Relaxed structures from a DFT study of SiMe3(NMe2) adsorbed on Si(100)-(2×1), with one H on each dimer atom

They can include metastable forms and reference structures, such as a clean host or a free molecule. Learned potentials proposed many of the starting structures, and made any amorphous part.

A slab (C5H39NSi57), relaxed in r2SCAN+rVV10 with the first 32 atoms held:
102
Lattice="10.8715 0 0 0 10.8715 0 0 0 31" pbc="T T F"
H 0.806 0.806 5.006
H 6.239 0.804 5
H 1.912 1.912 5.006
H 7.35 1.914 5
H 3.524 3.524 5.006
H 8.957 3.522 5
H 4.63 4.63 5.006
H 10.068 4.632 5
H 0.804 6.239 5
H 6.242 6.242 5.006
H 7.348 7.348 5.006
H 1.914 7.35 5
H 3.522 8.957 5
H 8.959 8.959 5.006
H 4.632 10.068 5
H 10.066 10.066 5.006
Si 0 0 5.928
Si 5.436 0 5.928
Si 2.718 2.718 5.928
Si 8.154 2.718 5.928
Si 0 5.436 5.928
Si 5.436 5.436 5.928
Si 2.718 8.154 5.928
Si 8.154 8.154 5.928
Si 4.077 1.359 7.287
Si 9.513 1.359 7.287
Si 1.359 4.077 7.287
Si 6.795 4.077 7.287
Si 4.077 6.795 7.287
Si 9.513 6.795 7.287
Si 1.359 9.513 7.287
Si 6.795 9.513 7.287
Si 8.131 0.023 8.645
Si 5.459 2.695 8.646
Si 10.847 2.741 8.641
Si 8.177 5.412 8.644
Si 2.695 5.459 8.644
Si 0.024 8.131 8.646
Si 5.413 8.178 8.641
Si 2.742 10.848 8.644
Si 1.356 1.359 9.914
Si 4.077 4.077 9.92
Si 6.796 6.798 9.914
Si 9.513 9.513 9.921
Si 6.796 1.358 10.087
Si 9.512 4.074 10.083
Si 1.36 6.794 10.086
Si 4.08 9.513 10.083
Si 0.001 0.002 11.236
Si 2.713 2.715 11.23
Si 5.439 5.441 11.229
Si 8.152 8.153 11.236
Si 8.156 2.716 11.488
Si -0.001 5.431 11.483
Si 2.723 8.155 11.483
Si 5.438 10.87 11.488
Si 9.591 1.281 12.735
Si 3.998 1.436 12.719
Si 1.434 3.997 12.725
Si 6.718 4.156 12.718
Si 4.157 6.721 12.725
Si 9.436 6.864 12.722
Si 6.873 9.434 12.735
Si 1.289 9.59 12.722
Si 2.215 0.506 13.947
Si 4.926 3.228 13.924
Si 3.226 4.929 13.935
Si 7.647 5.938 13.947
Si 10.377 8.649 13.934
Si 8.677 10.349 13.944
Si 0.51 2.209 13.953
Si 5.944 7.644 13.953
H 2.596 0.122 15.34
H 0.134 2.588 15.349
H 5.293 2.865 15.323
H 2.853 5.303 15.334
H 8.03 5.557 15.341
H 5.566 8.02 15.349
H 10.753 8.273 15.33
H 8.329 10.696 15.351
H 5.816 0.551 15.711
H 7.595 2.318 15.754
H 3.157 2.687 16.696
H 5.46 4.967 16.75
C 5.785 0.63 16.812
C 7.49 2.322 16.853
H 4.774 0.377 17.13
H 8.239 1.622 17.248
N 6.151 1.956 17.248
H 7.743 3.323 17.203
H 6.47 10.738 17.205
C 3.338 2.604 17.771
C 5.514 4.761 17.822
H 3.021 1.607 18.087
Si 5.121 2.971 18.204
H 6.505 5.06 18.17
H 2.685 3.323 18.272
H 4.789 5.41 18.321
C 5.359 2.687 20.04
H 5.136 1.652 20.31
H 6.39 2.89 20.339
H 4.708 3.333 20.636

A slab (C5H39NSi57), relaxed in r2SCAN+rVV10 with the first 32 atoms held:
102
Lattice="10.8715 0 0 0 10.8715 0 0 0 31" pbc="T T F"
H 0.806 0.806 5.006
H 6.239 0.804 5
H 1.912 1.912 5.006
H 7.35 1.914 5
H 3.524 3.524 5.006
H 8.957 3.522 5
H 4.63 4.63 5.006
H 10.068 4.632 5
H 0.804 6.239 5
H 6.242 6.242 5.006
H 7.348 7.348 5.006
H 1.914 7.35 5
H 3.522 8.957 5
H 8.959 8.959 5.006
H 4.632 10.068 5
H 10.066 10.066 5.006
Si 0 0 5.928
Si 5.436 0 5.928
Si 2.718 2.718 5.928
Si 8.154 2.718 5.928
Si 0 5.436 5.928
Si 5.436 5.436 5.928
Si 2.718 8.154 5.928
Si 8.154 8.154 5.928
Si 4.077 1.359 7.287
Si 9.513 1.359 7.287
Si 1.359 4.077 7.287
Si 6.795 4.077 7.287
Si 4.077 6.795 7.287
Si 9.513 6.795 7.287
Si 1.359 9.513 7.287
Si 6.795 9.513 7.287
Si 8.13 0.024 8.644
Si 5.46 2.695 8.642
Si 10.848 2.741 8.645
Si 8.178 5.412 8.643
Si 2.695 5.459 8.644
Si 0.024 8.13 8.642
Si 5.413 8.177 8.645
Si 2.74 10.85 8.644
Si 1.359 1.359 9.92
Si 4.08 4.077 9.915
Si 6.796 6.793 9.917
Si 9.513 9.511 9.915
Si 6.794 1.36 10.084
Si 9.511 4.077 10.086
Si 1.359 6.795 10.084
Si 4.076 9.514 10.084
Si 2.721 2.721 11.232
Si 5.439 5.433 11.233
Si 8.155 8.152 11.231
Si 10.87 10.867 11.232
Si 5.434 0.003 11.485
Si 8.151 2.718 11.487
Si 0 5.437 11.485
Si 2.716 8.155 11.484
Si 9.588 1.28 12.721
Si 3.999 1.439 12.728
Si 1.437 4.003 12.721
Si 6.717 4.152 12.734
Si 4.154 6.72 12.718
Si 9.437 6.872 12.727
Si 6.872 9.437 12.719
Si 1.281 9.589 12.728
Si 2.205 0.513 13.943
Si 0.504 2.215 13.931
Si 3.224 4.936 13.941
Si 7.643 5.949 13.943
Si 5.94 7.651 13.938
Si 10.363 8.661 13.949
Si 8.658 10.363 13.941
Si 4.923 3.228 13.952
H 2.579 0.138 15.34
H 0.107 2.587 15.321
H 5.292 2.852 15.349
H 2.854 5.33 15.333
H 8.015 5.586 15.342
H 5.562 8.029 15.333
H 10.738 8.283 15.346
H 8.265 10.731 15.333
H 8.479 2.622 15.765
H 0.257 4.932 16.089
H 2.006 3.2 16.641
H 10.715 0.384 16.682
C 8.212 2.631 16.825
H 7.448 1.864 16.981
H 7.745 3.595 17.043
C 10.732 4.745 17.101
H 9.665 4.972 17.082
N 0.094 3.379 17.51
C 1.499 3.063 17.61
C 10.297 0.536 17.681
H 0.347 5.461 17.777
H 9.464 10.708 17.799
H 1.647 2.028 17.915
Si 9.688 2.288 17.927
H 2.012 3.711 18.335
H 0.188 0.253 18.41
C 9.133 2.482 19.706
H 8.317 1.796 19.949
H 8.779 3.498 19.899
H 9.953 2.281 20.4

A slab (C5H39NSi57), relaxed in r2SCAN+rVV10 with the first 32 atoms held:
102
Lattice="10.8715 0 0 0 10.8715 0 0 0 31" pbc="T T F"
H 0.806 0.806 5.006
H 6.239 0.804 5
H 1.912 1.912 5.006
H 7.35 1.914 5
H 3.524 3.524 5.006
H 8.957 3.522 5
H 4.63 4.63 5.006
H 10.068 4.632 5
H 0.804 6.239 5
H 6.242 6.242 5.006
H 7.348 7.348 5.006
H 1.914 7.35 5
H 3.522 8.957 5
H 8.959 8.959 5.006
H 4.632 10.068 5
H 10.066 10.066 5.006
Si 0 0 5.928
Si 5.436 0 5.928
Si 2.718 2.718 5.928
Si 8.154 2.718 5.928
Si 0 5.436 5.928
Si 5.436 5.436 5.928
Si 2.718 8.154 5.928
Si 8.154 8.154 5.928
Si 4.077 1.359 7.287
Si 9.513 1.359 7.287
Si 1.359 4.077 7.287
Si 6.795 4.077 7.287
Si 4.077 6.795 7.287
Si 9.513 6.795 7.287
Si 1.359 9.513 7.287
Si 6.795 9.513 7.287
Si 8.131 0.023 8.645
Si 5.46 2.694 8.645
Si 10.848 2.741 8.643
Si 8.177 5.412 8.643
Si 2.695 5.459 8.644
Si 0.023 8.131 8.645
Si 5.413 8.178 8.642
Si 2.741 10.848 8.643
Si 1.358 1.358 9.915
Si 4.077 4.077 9.918
Si 6.795 6.796 9.915
Si 9.512 9.513 9.921
Si 6.796 1.358 10.087
Si 9.511 4.075 10.083
Si 1.359 6.795 10.085
Si 4.079 9.514 10.083
Si 0.001 0.002 11.235
Si 2.716 2.715 11.23
Si 5.439 5.438 11.23
Si 8.152 8.152 11.235
Si 5.436 0 11.488
Si 8.154 2.718 11.488
Si 10.869 5.433 11.483
Si 2.72 8.156 11.483
Si 9.592 1.284 12.732
Si 4 1.438 12.724
Si 1.433 3.997 12.721
Si 6.715 4.154 12.723
Si 4.156 6.721 12.721
Si 9.434 6.866 12.725
Si 6.87 9.433 12.731
Si 1.287 9.591 12.724
Si 2.214 0.508 13.948
Si 4.925 3.229 13.939
Si 3.222 4.931 13.932
Si 7.645 5.939 13.949
Si 10.371 8.654 13.937
Si 8.67 10.354 13.938
Si 0.511 2.212 13.951
Si 5.942 7.643 13.95
H 2.593 0.125 15.342
H 0.137 2.595 15.346
H 5.308 2.85 15.332
H 2.831 5.322 15.32
H 8.024 5.559 15.343
H 5.561 8.017 15.345
H 10.745 8.279 15.334
H 8.308 10.716 15.337
H 7.8 2.551 15.937
H 5.563 0.264 16.012
H 3.285 3.048 16.771
H 5.012 4.837 16.855
C 7.977 2.336 16.995
C 5.844 0.121 17.06
H 8.762 1.577 17.052
H 6.645 10.25 17.089
H 8.377 3.241 17.458
H 3.61 1.515 17.587
C 3.773 2.59 17.646
H 4.987 10.558 17.579
N 5.183 2.902 17.67
C 5.432 4.324 17.734
Si 6.429 1.714 17.847
H 6.501 4.536 17.758
H 3.253 2.966 18.539
H 4.975 4.782 18.624
C 6.853 1.375 19.642
H 7.66 0.643 19.733
H 7.176 2.288 20.149
H 5.988 0.986 20.185
